Relaxed structures from a DFT study of CH3I adsorbed on Si-terminated NbSi2(10-12)

They can include metastable forms and reference structures, such as a clean host or a free molecule. Learned potentials proposed many of the starting structures, and made any amorphous part.

A slab (CH3INb27Si60), relaxed in rev-vdW-DF2 with the first 45 atoms held:
92
Lattice="14.3393 0 0 -4.658 10.7008 0 0 0 25" pbc="T T F"
Si 10.837 1.617 6
Si 6.56 2.243 6.037
Si -0.275 5.184 6
Si 9.787 5.81 6.037
Si 2.952 8.751 6
Si -1.325 9.377 6.037
Si 13.782 0.504 6.487
Si 2.67 4.071 6.487
Si 5.897 7.638 6.487
Nb 8.364 0.541 6.881
Si 4.105 1.081 6.863
Nb 11.592 4.108 6.881
Si 7.332 4.648 6.863
Nb 0.479 7.674 6.881
Si 10.559 8.215 6.863
Nb 0.284 2.986 7.313
Nb 3.511 6.553 7.313
Nb 6.738 10.12 7.313
Nb 1.702 0.082 7.744
Nb 4.929 3.648 7.744
Nb 8.156 7.215 7.744
Si 9.119 3.031 7.763
Si -1.993 6.598 7.763
Si 1.234 10.165 7.763
Si 12.238 1.901 8.138
Si 1.126 5.468 8.138
Si 4.353 9.035 8.138
Si 6.803 2.023 8.588
Si 2.526 2.649 8.626
Si 10.03 5.59 8.588
Si 5.753 6.216 8.626
Si -1.082 9.157 8.588
Si 8.981 9.783 8.626
Si 9.748 0.911 9.076
Si -1.364 4.478 9.076
Si 1.863 8.045 9.076
Nb 4.331 0.947 9.47
Si 0.071 1.487 9.451
Nb 7.558 4.514 9.47
Si 3.298 5.054 9.451
Nb 10.785 8.081 9.47
Si 6.525 8.621 9.451
Nb 10.589 3.393 9.901
Nb -0.523 6.96 9.901
Nb 2.704 10.526 9.901
Nb 12.006 0.493 10.31
Si 5.083 3.42 10.325
Nb 0.894 4.058 10.309
Si 8.33 6.993 10.345
Nb 4.113 7.631 10.304
Si -2.803 10.552 10.324
Si 8.222 2.305 10.71
Si 11.439 5.872 10.722
Si 0.334 9.438 10.708
Si 12.832 3.065 11.179
Si 5.925 5.974 11.191
Si 1.725 6.638 11.177
Si 4.944 10.21 11.184
Si 2.726 2.427 11.256
Si 9.17 9.544 11.255
Si 5.71 1.324 11.707
Si 8.926 4.897 11.733
Si -2.184 8.444 11.724
Nb 0.308 1.384 12.034
Nb 3.532 4.947 12.033
Nb 6.739 8.512 12.027
Si 10.459 1.894 12.209
Si -0.627 5.444 12.188
Si 2.578 9.031 12.21
Nb 3.363 0.2 12.409
Nb 6.582 3.766 12.417
Nb 9.802 7.335 12.491
Si 12.257 0.205 12.947
Nb 7.963 0.886 12.866
Si 1.164 3.79 12.948
Nb 11.195 4.441 12.869
Si 4.384 7.346 12.938
Nb 0.088 8.019 12.863
Si 4.209 2.637 13.207
Si 7.297 6.216 13.164
Si -3.661 9.815 13.176
Si 12.793 2.57 13.574
Si 8.931 3.273 13.607
Si 1.709 6.171 13.572
Si -2.112 6.803 13.582
Si 4.887 9.709 13.576
Si 1.04 10.429 13.601
I 9.45 6.942 15.513
H 7.167 8.38 15.615
H 8.58 9.456 15.973
C 8.088 8.504 16.194
H 7.935 8.347 17.266

A slab (CH3INb27Si60), relaxed in rev-vdW-DF2 with the first 45 atoms held:
92
Lattice="14.3393 0 0 -4.658 10.7008 0 0 0 25" pbc="T T F"
Si 10.837 1.617 6
Si 6.56 2.243 6.037
Si -0.275 5.184 6
Si 9.787 5.81 6.037
Si 2.952 8.751 6
Si -1.325 9.377 6.037
Si 13.782 0.504 6.487
Si 2.67 4.071 6.487
Si 5.897 7.638 6.487
Nb 8.364 0.541 6.881
Si 4.105 1.081 6.863
Nb 11.592 4.108 6.881
Si 7.332 4.648 6.863
Nb 0.479 7.674 6.881
Si 10.559 8.215 6.863
Nb 0.284 2.986 7.313
Nb 3.511 6.553 7.313
Nb 6.738 10.12 7.313
Nb 1.702 0.082 7.744
Nb 4.929 3.648 7.744
Nb 8.156 7.215 7.744
Si 9.119 3.031 7.763
Si -1.993 6.598 7.763
Si 1.234 10.165 7.763
Si 12.238 1.901 8.138
Si 1.126 5.468 8.138
Si 4.353 9.035 8.138
Si 6.803 2.023 8.588
Si 2.526 2.649 8.626
Si 10.03 5.59 8.588
Si 5.753 6.216 8.626
Si -1.082 9.157 8.588
Si 8.981 9.783 8.626
Si 9.748 0.911 9.076
Si -1.364 4.478 9.076
Si 1.863 8.045 9.076
Nb 4.331 0.947 9.47
Si 0.071 1.487 9.451
Nb 7.558 4.514 9.47
Si 3.298 5.054 9.451
Nb 10.785 8.081 9.47
Si 6.525 8.621 9.451
Nb 10.589 3.393 9.901
Nb -0.523 6.96 9.901
Nb 2.704 10.526 9.901
Nb 12.006 0.494 10.31
Si 5.087 3.435 10.318
Nb 0.895 4.065 10.315
Si 8.308 6.991 10.319
Nb 4.119 7.631 10.313
Si -2.801 10.56 10.318
Si 8.221 2.305 10.707
Si 11.446 5.87 10.709
Si 0.339 9.439 10.738
Si 2.73 2.434 11.244
Si 12.837 3.065 11.183
Si 1.723 6.655 11.181
Si 9.182 9.568 11.249
Si 4.95 10.203 11.181
Si 5.96 6.004 11.255
Si 5.722 1.347 11.676
Si 8.933 4.896 11.713
Si -2.157 8.467 11.711
Nb 0.313 1.381 12.036
Nb 3.545 4.948 12.029
Nb 6.766 8.52 12.037
Si 10.461 1.899 12.21
Si -0.642 5.457 12.215
Si 2.573 9.043 12.232
Nb 3.361 0.22 12.403
Nb 6.586 3.779 12.406
Nb 9.812 7.343 12.396
Si 12.274 0.218 12.946
Nb 7.968 0.895 12.869
Nb 11.191 4.441 12.862
Si 4.39 7.369 12.945
Nb 0.097 8.019 12.942
Si 1.164 3.745 12.954
Si 4.201 2.641 13.202
Si 7.424 6.204 13.215
Si -3.679 9.768 13.201
Si 1.708 6.077 13.532
Si -2.236 6.825 13.544
Si 12.789 2.579 13.577
Si 8.916 3.298 13.607
Si 4.935 9.748 13.578
Si 1.029 10.511 13.578
I 0.307 8.112 15.914
H -1.066 10.424 16.111
H -2.205 9.024 16.281
C -1.256 9.465 16.602
H -1.168 9.526 17.69

A slab (CH3INb27Si60), relaxed in rev-vdW-DF2 with the first 45 atoms held:
92
Lattice="14.3393 0 0 -4.658 10.7008 0 0 0 25" pbc="T T F"
Si 10.837 1.617 6
Si 6.56 2.243 6.037
Si -0.275 5.184 6
Si 9.787 5.81 6.037
Si 2.952 8.751 6
Si -1.325 9.377 6.037
Si 13.782 0.504 6.487
Si 2.67 4.071 6.487
Si 5.897 7.638 6.487
Nb 8.364 0.541 6.881
Si 4.105 1.081 6.863
Nb 11.592 4.108 6.881
Si 7.332 4.648 6.863
Nb 0.479 7.674 6.881
Si 10.559 8.215 6.863
Nb 0.284 2.986 7.313
Nb 3.511 6.553 7.313
Nb 6.738 10.12 7.313
Nb 1.702 0.082 7.744
Nb 4.929 3.648 7.744
Nb 8.156 7.215 7.744
Si 9.119 3.031 7.763
Si -1.993 6.598 7.763
Si 1.234 10.165 7.763
Si 12.238 1.901 8.138
Si 1.126 5.468 8.138
Si 4.353 9.035 8.138
Si 6.803 2.023 8.588
Si 2.526 2.649 8.626
Si 10.03 5.59 8.588
Si 5.753 6.216 8.626
Si -1.082 9.157 8.588
Si 8.981 9.783 8.626
Si 9.748 0.911 9.076
Si -1.364 4.478 9.076
Si 1.863 8.045 9.076
Nb 4.331 0.947 9.47
Si 0.071 1.487 9.451
Nb 7.558 4.514 9.47
Si 3.298 5.054 9.451
Nb 10.785 8.081 9.47
Si 6.525 8.621 9.451
Nb 10.589 3.393 9.901
Nb -0.523 6.96 9.901
Nb 2.704 10.526 9.901
Nb 12.006 0.494 10.31
Si 5.089 3.434 10.317
Nb 0.895 4.067 10.316
Si 8.307 6.991 10.317
Nb 4.119 7.631 10.313
Si -2.801 10.562 10.317
Si 8.222 2.307 10.707
Si 11.445 5.867 10.708
Si 0.339 9.439 10.738
Si 2.725 2.436 11.248
Si 12.838 3.066 11.182
Si 1.722 6.648 11.167
Si 9.181 9.569 11.247
Si 4.951 10.203 11.178
Si 5.959 6.003 11.253
Si 5.721 1.347 11.678
Si 8.932 4.897 11.712
Si -2.157 8.468 11.709
Nb 0.313 1.382 12.037
Nb 3.545 4.948 12.027
Nb 6.767 8.52 12.037
Si 10.463 1.896 12.211
Si -0.641 5.458 12.221
Si 2.577 9.039 12.231
Nb 3.359 0.221 12.397
Nb 6.587 3.778 12.404
Nb 9.806 7.345 12.393
Si 12.278 0.218 12.947
Nb 7.966 0.891 12.863
Nb 11.19 4.438 12.862
Si 4.396 7.365 12.946
Si 1.169 3.759 12.956
Nb 0.096 8.021 12.952
Si 4.206 2.639 13.199
Si 7.424 6.204 13.213
Si -3.683 9.774 13.198
Si 1.739 6.12 13.521
Si -2.257 6.819 13.54
Si 12.791 2.58 13.577
Si 8.916 3.295 13.603
Si 4.932 9.748 13.575
Si 1.029 10.502 13.576
I -0.298 8.075 15.878
H 2.346 7.879 16.404
H 1.868 9.627 16.416
C 1.629 8.62 16.771
H 1.501 8.576 17.856

A slab (CH3INb27Si60), relaxed in rev-vdW-DF2 with the first 45 atoms held:
92
Lattice="14.3393 0 0 -4.658 10.7008 0 0 0 25" pbc="T T F"
Si 10.837 1.617 6
Si 6.56 2.243 6.037
Si -0.275 5.184 6
Si 9.787 5.81 6.037
Si 2.952 8.751 6
Si -1.325 9.377 6.037
Si 13.782 0.504 6.487
Si 2.67 4.071 6.487
Si 5.897 7.638 6.487
Nb 8.364 0.541 6.881
Si 4.105 1.081 6.863
Nb 11.592 4.108 6.881
Si 7.332 4.648 6.863
Nb 0.479 7.674 6.881
Si 10.559 8.215 6.863
Nb 0.284 2.986 7.313
Nb 3.511 6.553 7.313
Nb 6.738 10.12 7.313
Nb 1.702 0.082 7.744
Nb 4.929 3.648 7.744
Nb 8.156 7.215 7.744
Si 9.119 3.031 7.763
Si -1.993 6.598 7.763
Si 1.234 10.165 7.763
Si 12.238 1.901 8.138
Si 1.126 5.468 8.138
Si 4.353 9.035 8.138
Si 6.803 2.023 8.588
Si 2.526 2.649 8.626
Si 10.03 5.59 8.588
Si 5.753 6.216 8.626
Si -1.082 9.157 8.588
Si 8.981 9.783 8.626
Si 9.748 0.911 9.076
Si -1.364 4.478 9.076
Si 1.863 8.045 9.076
Nb 4.331 0.947 9.47
Si 0.071 1.487 9.451
Nb 7.558 4.514 9.47
Si 3.298 5.054 9.451
Nb 10.785 8.081 9.47
Si 6.525 8.621 9.451
Nb 10.589 3.393 9.901
Nb -0.523 6.96 9.901
Nb 2.704 10.526 9.901
Nb 12.006 0.494 10.31
Si 5.089 3.434 10.317
Nb 0.895 4.067 10.316
Si 8.307 6.991 10.317
Nb 4.119 7.631 10.314
Si -2.801 10.562 10.317
Si 8.222 2.307 10.707
Si 11.445 5.867 10.708
Si 0.339 9.439 10.738
Si 2.725 2.436 11.248
Si 12.838 3.067 11.183
Si 1.722 6.648 11.168
Si 9.182 9.569 11.246
Si 4.952 10.204 11.179
Si 5.959 6.003 11.252
Si 5.721 1.347 11.678
Si 8.932 4.897 11.712
Si -2.157 8.468 11.709
Nb 0.313 1.382 12.037
Nb 3.545 4.948 12.027
Nb 6.767 8.52 12.037
Si 10.463 1.896 12.211
Si -0.64 5.457 12.221
Si 2.577 9.039 12.231
Nb 3.359 0.221 12.397
Nb 6.587 3.778 12.404
Nb 9.806 7.345 12.393
Si 12.278 0.217 12.948
Nb 7.966 0.891 12.863
Nb 11.19 4.438 12.862
Si 4.396 7.364 12.946
Si 1.169 3.76 12.956
Nb 0.095 8.022 12.952
Si 4.206 2.639 13.2
Si 7.423 6.204 13.213
Si -3.684 9.774 13.199
Si 1.739 6.123 13.523
Si -2.258 6.817 13.538
Si 12.79 2.578 13.577
Si 8.916 3.295 13.603
Si 4.93 9.746 13.576
Si 1.03 10.502 13.577
I -0.325 8.078 15.873
H 2.322 7.948 16.407
H 1.79 9.68 16.474
C 1.581 8.655 16.793
H 1.447 8.572 17.875

A slab (CH3INb27Si60), relaxed in rev-vdW-DF2 with the first 45 atoms held:
92
Lattice="14.3393 0 0 -4.658 10.7008 0 0 0 25" pbc="T T F"
Si 10.837 1.617 6
Si 6.56 2.243 6.037
Si -0.275 5.184 6
Si 9.787 5.81 6.037
Si 2.952 8.751 6
Si -1.325 9.377 6.037
Si 13.782 0.504 6.487
Si 2.67 4.071 6.487
Si 5.897 7.638 6.487
Nb 8.364 0.541 6.881
Si 4.105 1.081 6.863
Nb 11.592 4.108 6.881
Si 7.332 4.648 6.863
Nb 0.479 7.674 6.881
Si 10.559 8.215 6.863
Nb 0.284 2.986 7.313
Nb 3.511 6.553 7.313
Nb 6.738 10.12 7.313
Nb 1.702 0.082 7.744
Nb 4.929 3.648 7.744
Nb 8.156 7.215 7.744
Si 9.119 3.031 7.763
Si -1.993 6.598 7.763
Si 1.234 10.165 7.763
Si 12.238 1.901 8.138
Si 1.126 5.468 8.138
Si 4.353 9.035 8.138
Si 6.803 2.023 8.588
Si 2.526 2.649 8.626
Si 10.03 5.59 8.588
Si 5.753 6.216 8.626
Si -1.082 9.157 8.588
Si 8.981 9.783 8.626
Si 9.748 0.911 9.076
Si -1.364 4.478 9.076
Si 1.863 8.045 9.076
Nb 4.331 0.947 9.47
Si 0.071 1.487 9.451
Nb 7.558 4.514 9.47
Si 3.298 5.054 9.451
Nb 10.785 8.081 9.47
Si 6.525 8.621 9.451
Nb 10.589 3.393 9.901
Nb -0.523 6.96 9.901
Nb 2.704 10.526 9.901
Nb 12.002 0.496 10.307
Si 5.092 3.437 10.322
Si 8.3 6.987 10.321
Nb 4.124 7.629 10.314
Si -2.812 10.551 10.323
Nb 0.907 4.097 10.424
Si 8.218 2.303 10.711
Si 11.414 5.872 10.702
Si 0.336 9.44 10.731
Si 2.796 2.402 11.132
Si 12.854 3.084 11.216
Si 1.76 6.712 11.176
Si 9.178 9.562 11.238
Si 4.948 10.196 11.172
Si 5.972 6.005 11.256
Si 5.724 1.332 11.665
Si 8.918 4.896 11.717
Si -2.165 8.461 11.72
Nb 0.3 1.355 12.047
Nb 3.569 4.937 12.008
Nb 6.763 8.515 12.035
Si -0.803 5.475 12.123
Si 10.459 1.897 12.208
Si 2.571 9.03 12.233
Nb 3.347 0.216 12.406
Nb 6.576 3.772 12.416
Nb 9.796 7.34 12.402
Si 12.261 0.2 12.943
Nb 7.96 0.885 12.874
Nb 11.165 4.444 12.873
Nb 0.083 8.006 12.914
Si 4.395 7.338 12.963
Si 4.169 2.646 13.242
Si 1.666 3.294 13.153
Si 7.418 6.196 13.234
Si -3.703 9.748 13.207
Si 1.342 5.63 13.275
Si 12.721 2.533 13.589
Si 8.896 3.288 13.604
Si -2.261 6.855 13.588
Si 4.952 9.75 13.563
Si 1.011 10.492 13.561
I 0.743 7.864 15.779
H -0.566 10.163 16.313
H -1.7 8.757 16.478
C -0.72 9.167 16.739
H -0.52 9.133 17.814
